Relaxed structures from a DFT study of HfI4 adsorbed on Ir(111), with a quarter layer of O in fcc hollows (2×2)

They can include metastable forms and reference structures, such as a clean host or a free molecule. Learned potentials proposed many of the starting structures, and made any amorphous part.

A slab (HfI4Ir64O4), relaxed in r2SCAN+rVV10 with the first 32 atoms held:
73
Lattice="10.8437 0 0 -5.4218 9.3909 0 0 0 29" pbc="T T F"
Ir 0 1.565 5
Ir 2.711 1.565 5
Ir 5.422 1.565 5
Ir 8.133 1.565 5
Ir -1.355 3.913 5
Ir 1.355 3.913 5
Ir 4.066 3.913 5
Ir 6.777 3.913 5
Ir -2.711 6.261 5
Ir 0 6.261 5
Ir 2.711 6.261 5
Ir 5.422 6.261 5
Ir -4.066 8.608 5
Ir -1.355 8.608 5
Ir 1.355 8.608 5
Ir 4.066 8.608 5
Ir 1.355 0.783 7.213
Ir 4.066 0.783 7.213
Ir 6.777 0.783 7.213
Ir 9.488 0.783 7.213
Ir 0 3.13 7.213
Ir 2.711 3.13 7.213
Ir 5.422 3.13 7.213
Ir 8.133 3.13 7.213
Ir -1.355 5.478 7.213
Ir 1.355 5.478 7.213
Ir 4.066 5.478 7.213
Ir 6.777 5.478 7.213
Ir -2.711 7.826 7.213
Ir 0 7.826 7.213
Ir 2.711 7.826 7.213
Ir 5.422 7.826 7.213
Ir 2.712 0 9.379
Ir 5.418 -0.001 9.389
Ir 8.141 0.007 9.376
Ir 1.358 2.347 9.391
Ir 4.086 2.35 9.437
Ir 6.787 2.328 9.394
Ir 9.481 2.351 9.428
Ir -2.701 4.707 9.427
Ir -0.012 4.688 9.394
Ir 2.719 4.687 9.374
Ir 5.422 4.694 9.375
Ir -1.342 7.044 9.393
Ir 1.367 7.049 9.362
Ir 4.068 7.044 9.41
Ir 6.767 7.037 9.414
Ir -5.399 9.379 9.393
Ir 6.772 3.915 11.537
Ir 0.085 1.597 11.625
Ir 2.623 1.624 11.632
Ir -1.336 3.938 11.626
Ir 1.36 3.869 11.619
Ir 4.085 3.929 11.592
Ir -2.697 6.282 11.637
Ir 0 6.304 11.589
Ir 2.689 6.321 11.584
Ir 5.397 6.265 11.575
Ir -4.07 8.597 11.591
Ir -1.292 8.562 11.598
Ir 1.369 8.604 11.556
Ir 4.056 8.561 11.614
Ir 5.482 1.611 11.703
Ir 8.111 1.58 11.68
O 3.979 0.785 12.814
O 9.597 0.756 12.848
O 1.333 5.455 12.872
O -1.313 3.979 13.666
Hf 7.782 4.508 13.995
I 4.566 5.14 13.975
I -3.027 7.532 14.045
I 6.781 1.713 14.176
I 7.632 4.591 16.765

A slab (HfI4Ir64O4), relaxed in r2SCAN+rVV10 with the first 32 atoms held:
73
Lattice="10.8437 0 0 -5.4218 9.3909 0 0 0 29" pbc="T T F"
Ir 0 1.565 5
Ir 2.711 1.565 5
Ir 5.422 1.565 5
Ir 8.133 1.565 5
Ir -1.355 3.913 5
Ir 1.355 3.913 5
Ir 4.066 3.913 5
Ir 6.777 3.913 5
Ir -2.711 6.261 5
Ir 0 6.261 5
Ir 2.711 6.261 5
Ir 5.422 6.261 5
Ir -4.066 8.608 5
Ir -1.355 8.608 5
Ir 1.355 8.608 5
Ir 4.066 8.608 5
Ir 1.355 0.783 7.213
Ir 4.066 0.783 7.213
Ir 6.777 0.783 7.213
Ir 9.488 0.783 7.213
Ir 0 3.13 7.213
Ir 2.711 3.13 7.213
Ir 5.422 3.13 7.213
Ir 8.133 3.13 7.213
Ir -1.355 5.478 7.213
Ir 1.355 5.478 7.213
Ir 4.066 5.478 7.213
Ir 6.777 5.478 7.213
Ir -2.711 7.826 7.213
Ir 0 7.826 7.213
Ir 2.711 7.826 7.213
Ir 5.422 7.826 7.213
Ir 2.712 -0.001 9.369
Ir 1.364 2.349 9.417
Ir 6.777 2.339 9.391
Ir -1.353 2.362 9.4
Ir 4.069 2.358 9.401
Ir 0.008 4.683 9.414
Ir 2.721 4.685 9.442
Ir 5.416 4.688 9.391
Ir 8.133 4.689 9.381
Ir -4.049 7.029 9.403
Ir -1.357 7.042 9.409
Ir 1.346 7.036 9.418
Ir 4.086 7.05 9.367
Ir -5.414 9.389 9.367
Ir 0.017 9.38 9.392
Ir 2.707 9.381 9.391
Ir 2.683 1.548 11.611
Ir 0.033 1.551 11.602
Ir 5.465 1.571 11.618
Ir 8.09 1.595 11.622
Ir 6.778 3.813 11.608
Ir -1.355 3.893 11.585
Ir 1.347 3.858 11.608
Ir 0.026 6.275 11.574
Ir 2.736 6.293 11.576
Ir 5.337 6.33 11.611
Ir -4.072 8.619 11.561
Ir -1.366 8.605 11.592
Ir 1.373 8.588 11.638
Ir 4.09 8.575 11.608
Ir 4.075 3.914 11.669
Ir -2.696 6.351 11.654
O 6.697 5.45 12.781
O 4.08 0.784 12.887
O 9.482 0.787 12.869
O 1.257 3.819 13.63
I -1.28 5.449 13.83
Hf 2.165 5.378 14.089
I 1.473 8.358 14.29
I 4.488 3.829 14.361
I 1.714 5.48 16.817

A slab (HfI4Ir64O4), relaxed in r2SCAN+rVV10 with the first 32 atoms held:
73
Lattice="10.8437 0 0 -5.4218 9.3909 0 0 0 29" pbc="T T F"
Ir 0 1.565 5
Ir 2.711 1.565 5
Ir 5.422 1.565 5
Ir 8.133 1.565 5
Ir -1.355 3.913 5
Ir 1.355 3.913 5
Ir 4.066 3.913 5
Ir 6.777 3.913 5
Ir -2.711 6.261 5
Ir 0 6.261 5
Ir 2.711 6.261 5
Ir 5.422 6.261 5
Ir -4.066 8.608 5
Ir -1.355 8.608 5
Ir 1.355 8.608 5
Ir 4.066 8.608 5
Ir 1.355 0.783 7.213
Ir 4.066 0.783 7.213
Ir 6.777 0.783 7.213
Ir 9.488 0.783 7.213
Ir 0 3.13 7.213
Ir 2.711 3.13 7.213
Ir 5.422 3.13 7.213
Ir 8.133 3.13 7.213
Ir -1.355 5.478 7.213
Ir 1.355 5.478 7.213
Ir 4.066 5.478 7.213
Ir 6.777 5.478 7.213
Ir -2.711 7.826 7.213
Ir 0 7.826 7.213
Ir 2.711 7.826 7.213
Ir 5.422 7.826 7.213
Ir 2.713 -0.001 9.369
Ir 1.365 2.349 9.417
Ir 6.778 2.339 9.391
Ir -1.352 2.362 9.4
Ir 4.071 2.358 9.4
Ir 0.009 4.683 9.414
Ir 2.722 4.685 9.442
Ir 5.418 4.688 9.391
Ir 8.134 4.689 9.381
Ir -4.047 7.029 9.403
Ir -1.355 7.042 9.41
Ir 1.347 7.036 9.417
Ir 4.088 7.05 9.367
Ir -5.413 9.39 9.367
Ir 0.018 9.38 9.392
Ir 2.708 9.381 9.391
Ir 2.685 1.548 11.612
Ir 0.034 1.551 11.602
Ir 5.467 1.571 11.617
Ir 8.093 1.595 11.622
Ir 6.78 3.813 11.607
Ir -1.352 3.893 11.585
Ir 1.349 3.858 11.609
Ir 0.028 6.276 11.573
Ir 2.738 6.293 11.576
Ir 5.339 6.33 11.61
Ir -4.07 8.62 11.561
Ir -1.363 8.606 11.592
Ir 1.375 8.588 11.638
Ir 4.092 8.576 11.608
Ir 4.077 3.914 11.669
Ir -2.694 6.352 11.655
O 6.699 5.45 12.78
O 4.082 0.784 12.887
O 9.484 0.787 12.869
O 1.255 3.824 13.63
I -1.278 5.449 13.827
Hf 2.164 5.383 14.09
I 1.473 8.363 14.29
I 4.487 3.833 14.361
I 1.72 5.488 16.819

A slab (Ir64O4), relaxed in r2SCAN+rVV10 with the first 32 atoms held:
68
Lattice="10.8437 0 0 -5.4218 9.3909 0 0 0 25" pbc="T T F"
Ir 0 1.565 5
Ir 2.711 1.565 5
Ir 5.422 1.565 5
Ir 8.133 1.565 5
Ir -1.355 3.913 5
Ir 1.355 3.913 5
Ir 4.066 3.913 5
Ir 6.777 3.913 5
Ir -2.711 6.261 5
Ir 0 6.261 5
Ir 2.711 6.261 5
Ir 5.422 6.261 5
Ir -4.066 8.608 5
Ir -1.355 8.608 5
Ir 1.355 8.608 5
Ir 4.066 8.608 5
Ir 1.355 0.783 7.213
Ir 4.066 0.783 7.213
Ir 6.777 0.783 7.213
Ir 9.488 0.783 7.213
Ir 0 3.13 7.213
Ir 2.711 3.13 7.213
Ir 5.422 3.13 7.213
Ir 8.133 3.13 7.213
Ir -1.355 5.478 7.213
Ir 1.355 5.478 7.213
Ir 4.066 5.478 7.213
Ir 6.777 5.478 7.213
Ir -2.711 7.826 7.213
Ir 0 7.826 7.213
Ir 2.711 7.826 7.213
Ir 5.422 7.826 7.213
Ir 0.002 0.001 9.373
Ir 2.714 0 9.378
Ir 1.358 2.346 9.404
Ir 4.068 2.345 9.379
Ir 6.781 2.333 9.401
Ir -1.352 2.374 9.428
Ir -2.675 4.675 9.419
Ir -0.022 4.679 9.428
Ir 2.711 4.693 9.373
Ir 5.426 4.692 9.378
Ir -4.061 7.041 9.378
Ir -1.341 7.047 9.401
Ir 1.359 7.04 9.374
Ir 4.055 7.05 9.395
Ir 0.006 9.387 9.378
Ir 2.715 9.389 9.374
Ir 6.731 3.897 11.546
Ir -2.72 6.309 11.546
Ir 5.425 6.259 11.548
Ir 0.084 1.557 11.63
Ir 2.676 1.585 11.637
Ir 5.459 1.576 11.632
Ir 8.059 1.565 11.622
Ir 1.405 3.845 11.631
Ir 4.108 3.933 11.557
Ir -0.036 6.325 11.622
Ir 2.765 6.292 11.626
Ir 4.067 8.547 11.626
Ir -4.063 8.563 11.557
Ir -1.346 8.571 11.632
Ir 1.366 8.603 11.567
Ir -1.38 3.926 11.715
O 9.5 0.781 12.834
O 1.364 5.469 12.834
O 4.06 0.786 12.876
O -1.368 3.934 13.462

A slab (HfI4Ir64O4), relaxed in rev-vdW-DF2 with the first 32 atoms held:
73
Lattice="10.9141 0 0 -5.4571 9.4519 0 0 0 29.1885" pbc="T T F"
Ir 0 1.575 5.033
Ir 2.729 1.575 5.033
Ir 5.457 1.575 5.033
Ir 8.186 1.575 5.033
Ir -1.364 3.938 5.033
Ir 1.364 3.938 5.033
Ir 4.092 3.938 5.033
Ir 6.821 3.938 5.033
Ir -2.729 6.302 5.033
Ir 0 6.302 5.033
Ir 2.729 6.302 5.033
Ir 5.457 6.302 5.033
Ir -4.092 8.664 5.033
Ir -1.364 8.664 5.033
Ir 1.364 8.664 5.033
Ir 4.092 8.664 5.033
Ir 1.364 0.788 7.26
Ir 4.092 0.788 7.26
Ir 6.821 0.788 7.26
Ir 9.55 0.788 7.26
Ir 0 3.15 7.26
Ir 2.729 3.15 7.26
Ir 5.457 3.15 7.26
Ir 8.186 3.15 7.26
Ir -1.364 5.514 7.26
Ir 1.364 5.514 7.26
Ir 4.092 5.514 7.26
Ir 6.821 5.514 7.26
Ir -2.729 7.877 7.26
Ir 0 7.877 7.26
Ir 2.729 7.877 7.26
Ir 5.457 7.877 7.26
Ir 2.729 0 9.44
Ir 5.453 0.001 9.448
Ir 8.194 0.008 9.438
Ir 2.735 4.719 9.436
Ir 5.455 4.726 9.436
Ir 1.374 7.094 9.425
Ir 6.83 2.342 9.459
Ir 1.367 2.363 9.456
Ir 4.11 2.367 9.493
Ir 9.543 2.369 9.489
Ir -2.719 4.738 9.488
Ir -0.013 4.718 9.457
Ir -1.352 7.091 9.458
Ir 4.092 7.092 9.473
Ir 6.81 7.082 9.473
Ir -5.436 9.441 9.452
Ir 6.813 3.94 11.612
Ir 1.375 8.66 11.63
Ir 0.082 1.603 11.698
Ir 2.648 1.627 11.706
Ir 8.164 1.585 11.747
Ir 1.369 3.893 11.692
Ir -1.347 3.962 11.703
Ir 4.11 3.953 11.664
Ir -2.717 6.322 11.711
Ir -0.001 6.346 11.663
Ir 5.433 6.307 11.65
Ir 2.706 6.361 11.658
Ir -1.306 8.625 11.668
Ir 4.083 8.621 11.687
Ir -4.097 8.653 11.662
Ir 5.509 1.615 11.769
O 4.004 0.787 12.916
O 9.66 0.76 12.941
O 1.342 5.488 12.957
O -1.328 4.008 13.754
Hf 7.824 4.543 14.083
I 4.605 5.165 14.064
I -3.052 7.555 14.151
I 6.831 1.74 14.266
I 7.645 4.595 16.861

A slab (HfI4Ir64O4), relaxed in vdW-DF2 with the first 32 atoms held:
73
Lattice="11.2731 0 0 -5.6365 9.7628 0 0 0 30.1484" pbc="T T F"
Ir 0 1.627 5.198
Ir 2.818 1.627 5.198
Ir 5.637 1.627 5.198
Ir 8.455 1.627 5.198
Ir -1.409 4.068 5.198
Ir 1.409 4.068 5.198
Ir 4.227 4.068 5.198
Ir 7.045 4.068 5.198
Ir -2.818 6.509 5.198
Ir 0 6.509 5.198
Ir 2.818 6.509 5.198
Ir 5.637 6.509 5.198
Ir -4.227 8.949 5.198
Ir -1.409 8.949 5.198
Ir 1.409 8.949 5.198
Ir 4.227 8.949 5.198
Ir 1.409 0.814 7.499
Ir 4.227 0.814 7.499
Ir 7.045 0.814 7.499
Ir 9.864 0.814 7.499
Ir 0 3.254 7.499
Ir 2.818 3.254 7.499
Ir 5.637 3.254 7.499
Ir 8.455 3.254 7.499
Ir -1.409 5.695 7.499
Ir 1.409 5.695 7.499
Ir 4.227 5.695 7.499
Ir 7.045 5.695 7.499
Ir -2.818 8.136 7.499
Ir 0 8.136 7.499
Ir 2.818 8.136 7.499
Ir 5.637 8.136 7.499
Ir 2.822 0.005 9.735
Ir 8.455 0.01 9.723
Ir 2.832 4.871 9.745
Ir 5.638 4.874 9.747
Ir 1.419 7.324 9.727
Ir -5.621 9.758 9.731
Ir 5.63 0.007 9.759
Ir 1.412 2.447 9.766
Ir 4.255 2.444 9.832
Ir 7.052 2.427 9.774
Ir -1.412 2.457 9.761
Ir -2.809 4.895 9.813
Ir -0.016 4.876 9.768
Ir -1.401 7.324 9.769
Ir 4.224 7.324 9.772
Ir 7.033 7.313 9.787
Ir 8.445 1.639 12.037
Ir 7.063 4.069 12.033
Ir 5.617 6.527 12.033
Ir -4.239 8.946 11.992
Ir 1.428 8.954 12.002
Ir 0.091 1.667 12.106
Ir 2.686 1.701 12.106
Ir 1.417 3.982 12.1
Ir -1.396 4.091 12.081
Ir 4.271 4.083 12.058
Ir -2.813 6.562 12.109
Ir -0.035 6.579 12.057
Ir 2.832 6.604 12.055
Ir -1.363 8.86 12.054
Ir 4.216 8.88 12.084
Ir 5.788 1.683 12.261
O 4.119 0.793 13.213
O 9.929 0.805 13.297
O 1.395 5.674 13.286
O -1.443 3.985 14.178
I 4.788 5.353 14.617
Hf 8.068 4.37 14.726
I -2.796 7.289 14.895
I 6.682 1.68 14.975
I 8.136 4.199 17.555

A slab (HfI4Ir64O4), relaxed in rev-vdW-DF2 with the first 32 atoms held:
73
Lattice="10.9141 0 0 -5.4571 9.4519 0 0 0 29.1885" pbc="T T F"
Ir 0 1.575 5.033
Ir 2.729 1.575 5.033
Ir 5.457 1.575 5.033
Ir 8.186 1.575 5.033
Ir -1.364 3.938 5.033
Ir 1.364 3.938 5.033
Ir 4.092 3.938 5.033
Ir 6.821 3.938 5.033
Ir -2.729 6.302 5.033
Ir 0 6.302 5.033
Ir 2.729 6.302 5.033
Ir 5.457 6.302 5.033
Ir -4.092 8.664 5.033
Ir -1.364 8.664 5.033
Ir 1.364 8.664 5.033
Ir 4.092 8.664 5.033
Ir 1.364 0.788 7.26
Ir 4.092 0.788 7.26
Ir 6.821 0.788 7.26
Ir 9.55 0.788 7.26
Ir 0 3.15 7.26
Ir 2.729 3.15 7.26
Ir 5.457 3.15 7.26
Ir 8.186 3.15 7.26
Ir -1.364 5.514 7.26
Ir 1.364 5.514 7.26
Ir 4.092 5.514 7.26
Ir 6.821 5.514 7.26
Ir -2.729 7.877 7.26
Ir 0 7.877 7.26
Ir 2.729 7.877 7.26
Ir 5.457 7.877 7.26
Ir 4.093 2.366 9.431
Ir 2.728 4.726 9.434
Ir 1.361 7.092 9.447
Ir -5.436 9.442 9.446
Ir 0.003 9.448 9.447
Ir 2.712 9.45 9.431
Ir -1.355 2.37 9.46
Ir 1.356 2.35 9.494
Ir 6.824 2.354 9.485
Ir -2.732 4.731 9.451
Ir -0.012 4.718 9.451
Ir 5.459 4.745 9.487
Ir -1.365 7.092 9.479
Ir 4.088 7.097 9.493
Ir 6.815 7.092 9.522
Ir -2.726 9.446 9.452
Ir 8.15 1.577 11.612
Ir 4.098 3.94 11.626
Ir 4.073 8.684 11.608
Ir 0.035 1.579 11.683
Ir 2.714 1.624 11.696
Ir 5.472 1.599 11.683
Ir -1.375 3.921 11.669
Ir 1.366 3.892 11.71
Ir 6.783 3.92 11.669
Ir -2.704 6.314 11.662
Ir -0.013 6.322 11.674
Ir 2.712 6.284 11.655
Ir 5.401 6.305 11.714
Ir -1.334 8.644 11.672
Ir -4.06 8.665 11.724
Ir 1.375 8.672 11.71
O 4.12 0.816 12.97
O 1.347 5.482 12.981
O 9.752 0.593 13.195
O 5.047 6.477 13.708
I 8.177 4.704 13.896
Hf 4.522 8.213 14.305
I 1.543 8.573 14.385
I -3.664 8.937 14.429
I 4.298 8.108 17.053

A slab (HfI4Ir64O4), relaxed in vdW-DF2 with the first 32 atoms held:
73
Lattice="11.2731 0 0 -5.6365 9.7628 0 0 0 30.1484" pbc="T T F"
Ir 0 1.627 5.198
Ir 2.818 1.627 5.198
Ir 5.637 1.627 5.198
Ir 8.455 1.627 5.198
Ir -1.409 4.068 5.198
Ir 1.409 4.068 5.198
Ir 4.227 4.068 5.198
Ir 7.045 4.068 5.198
Ir -2.818 6.509 5.198
Ir 0 6.509 5.198
Ir 2.818 6.509 5.198
Ir 5.637 6.509 5.198
Ir -4.227 8.949 5.198
Ir -1.409 8.949 5.198
Ir 1.409 8.949 5.198
Ir 4.227 8.949 5.198
Ir 1.409 0.814 7.499
Ir 4.227 0.814 7.499
Ir 7.045 0.814 7.499
Ir 9.864 0.814 7.499
Ir 0 3.254 7.499
Ir 2.818 3.254 7.499
Ir 5.637 3.254 7.499
Ir 8.455 3.254 7.499
Ir -1.409 5.695 7.499
Ir 1.409 5.695 7.499
Ir 4.227 5.695 7.499
Ir 7.045 5.695 7.499
Ir -2.818 8.136 7.499
Ir 0 8.136 7.499
Ir 2.818 8.136 7.499
Ir 5.637 8.136 7.499
Ir 4.229 2.438 9.733
Ir -0.011 4.876 9.744
Ir 2.826 4.89 9.729
Ir 8.454 4.88 9.739
Ir -2.813 9.757 9.749
Ir -1.409 2.443 9.751
Ir 1.423 2.449 9.755
Ir 7.026 2.435 9.755
Ir 5.638 4.899 9.781
Ir -1.413 7.322 9.774
Ir 1.408 7.33 9.75
Ir 4.222 7.331 9.823
Ir 7.032 7.325 9.831
Ir 2.813 9.737 9.802
Ir 5.633 9.736 9.803
Ir 0.009 9.752 9.754
Ir 8.432 1.632 11.976
Ir 0.026 1.665 11.99
Ir -1.428 4.015 12.042
Ir 7.031 4.026 12.027
Ir 4.235 4.061 11.992
Ir -2.783 6.515 12.029
Ir 2.811 6.479 12.041
Ir 2.708 1.721 12.091
Ir 5.704 1.694 12.072
Ir 1.408 4.001 12.11
Ir -0.035 6.533 12.055
Ir 5.609 6.472 12.077
Ir -1.399 8.853 12.065
Ir -4.216 8.967 12.091
Ir 1.406 8.968 12.129
Ir 4.206 8.986 12.078
O 4.199 0.853 13.215
O 1.379 5.665 13.348
O 5.517 6.331 14.141
O 4.179 9.082 14.124
I -2.73 4.817 14.414
I 1.003 8.914 14.823
Hf 5.154 7.863 15.236
I -3.626 9.206 15.189
I 4.024 7.236 17.703

A slab (Ir64O4), relaxed in r2SCAN+rVV10 with the first 32 atoms held:
68
Lattice="10.8437 0 0 -5.4218 9.3909 0 0 0 25" pbc="T T F"
Ir 0 1.565 5
Ir 2.711 1.565 5
Ir 5.422 1.565 5
Ir 8.133 1.565 5
Ir -1.355 3.913 5
Ir 1.355 3.913 5
Ir 4.066 3.913 5
Ir 6.777 3.913 5
Ir -2.711 6.261 5
Ir 0 6.261 5
Ir 2.711 6.261 5
Ir 5.422 6.261 5
Ir -4.066 8.608 5
Ir -1.355 8.608 5
Ir 1.355 8.608 5
Ir 4.066 8.608 5
Ir 1.355 0.783 7.213
Ir 4.066 0.783 7.213
Ir 6.777 0.783 7.213
Ir 9.488 0.783 7.213
Ir 0 3.13 7.213
Ir 2.711 3.13 7.213
Ir 5.422 3.13 7.213
Ir 8.133 3.13 7.213
Ir -1.355 5.478 7.213
Ir 1.355 5.478 7.213
Ir 4.066 5.478 7.213
Ir 6.777 5.478 7.213
Ir -2.711 7.826 7.213
Ir 0 7.826 7.213
Ir 2.711 7.826 7.213
Ir 5.422 7.826 7.213
Ir 5.431 0.003 9.371
Ir 8.138 0 9.388
Ir -1.348 2.348 9.381
Ir 1.359 2.344 9.405
Ir 6.78 2.342 9.416
Ir 4.071 2.355 9.399
Ir 0.003 4.689 9.387
Ir 2.724 4.689 9.395
Ir 5.42 4.691 9.353
Ir 8.133 4.685 9.39
Ir -1.339 7.048 9.397
Ir 1.368 7.039 9.375
Ir 4.067 7.041 9.422
Ir 6.774 7.04 9.398
Ir -5.415 9.389 9.381
Ir -2.709 9.389 9.381
Ir -2.667 6.285 11.548
Ir 5.462 1.539 11.616
Ir 0.052 1.595 11.635
Ir 2.667 1.599 11.634
Ir 8.095 1.593 11.631
Ir -1.388 3.933 11.564
Ir 1.354 3.859 11.63
Ir 4.094 3.924 11.608
Ir 6.801 3.903 11.626
Ir -0.037 6.29 11.63
Ir 2.714 6.308 11.617
Ir 5.432 6.292 11.628
Ir -4.061 8.571 11.56
Ir -1.344 8.568 11.626
Ir 1.362 8.61 11.566
Ir 4.068 8.567 11.625
O 4.049 0.778 12.874
O 9.502 0.789 12.866
O 5.448 4.718 12.912
O 1.344 5.464 12.87

A slab (Ir64O4), relaxed in vdW-DF2 with the first 32 atoms held:
68
Lattice="11.2731 0 0 -5.6365 9.7628 0 0 0 30.1484" pbc="T T F"
Ir 0 1.627 5.198
Ir 2.818 1.627 5.198
Ir 5.637 1.627 5.198
Ir 8.455 1.627 5.198
Ir -1.409 4.068 5.198
Ir 1.409 4.068 5.198
Ir 4.227 4.068 5.198
Ir 7.045 4.068 5.198
Ir -2.818 6.509 5.198
Ir 0 6.509 5.198
Ir 2.818 6.509 5.198
Ir 5.637 6.509 5.198
Ir -4.227 8.949 5.198
Ir -1.409 8.949 5.198
Ir 1.409 8.949 5.198
Ir 4.227 8.949 5.198
Ir 1.409 0.814 7.499
Ir 4.227 0.814 7.499
Ir 7.045 0.814 7.499
Ir 9.864 0.814 7.499
Ir 0 3.254 7.499
Ir 2.818 3.254 7.499
Ir 5.637 3.254 7.499
Ir 8.455 3.254 7.499
Ir -1.409 5.695 7.499
Ir 1.409 5.695 7.499
Ir 4.227 5.695 7.499
Ir 7.045 5.695 7.499
Ir -2.818 8.136 7.499
Ir 0 8.136 7.499
Ir 2.818 8.136 7.499
Ir 5.637 8.136 7.499
Ir 0 0.002 9.735
Ir 8.458 -0.001 9.742
Ir 4.226 2.434 9.738
Ir 2.813 4.875 9.735
Ir 5.641 4.876 9.733
Ir -4.224 7.316 9.733
Ir 1.408 7.314 9.742
Ir -2.816 9.762 9.738
Ir 0.007 9.755 9.741
Ir 1.411 2.436 9.778
Ir 7.045 2.419 9.769
Ir -1.406 2.468 9.806
Ir -2.774 4.852 9.792
Ir -0.025 4.859 9.805
Ir -1.394 7.328 9.768
Ir 4.207 7.33 9.76
Ir 6.983 4.045 11.998
Ir 4.276 4.088 12.006
Ir 5.646 6.496 12.002
Ir -2.836 6.564 11.998
Ir -4.227 8.887 12.006
Ir 1.421 8.935 12.016
Ir 0.144 1.629 12.109
Ir 2.772 1.647 12.118
Ir 8.317 1.643 12.096
Ir 5.694 1.655 12.113
Ir 1.472 3.931 12.11
Ir -0.091 6.61 12.096
Ir 2.935 6.554 12.101
Ir 4.24 8.816 12.103
Ir -1.412 8.876 12.113
Ir -1.446 4.082 12.179
O 9.881 0.806 13.206
O 1.418 5.675 13.204
O 4.223 0.81 13.326
O -1.411 4.058 13.968
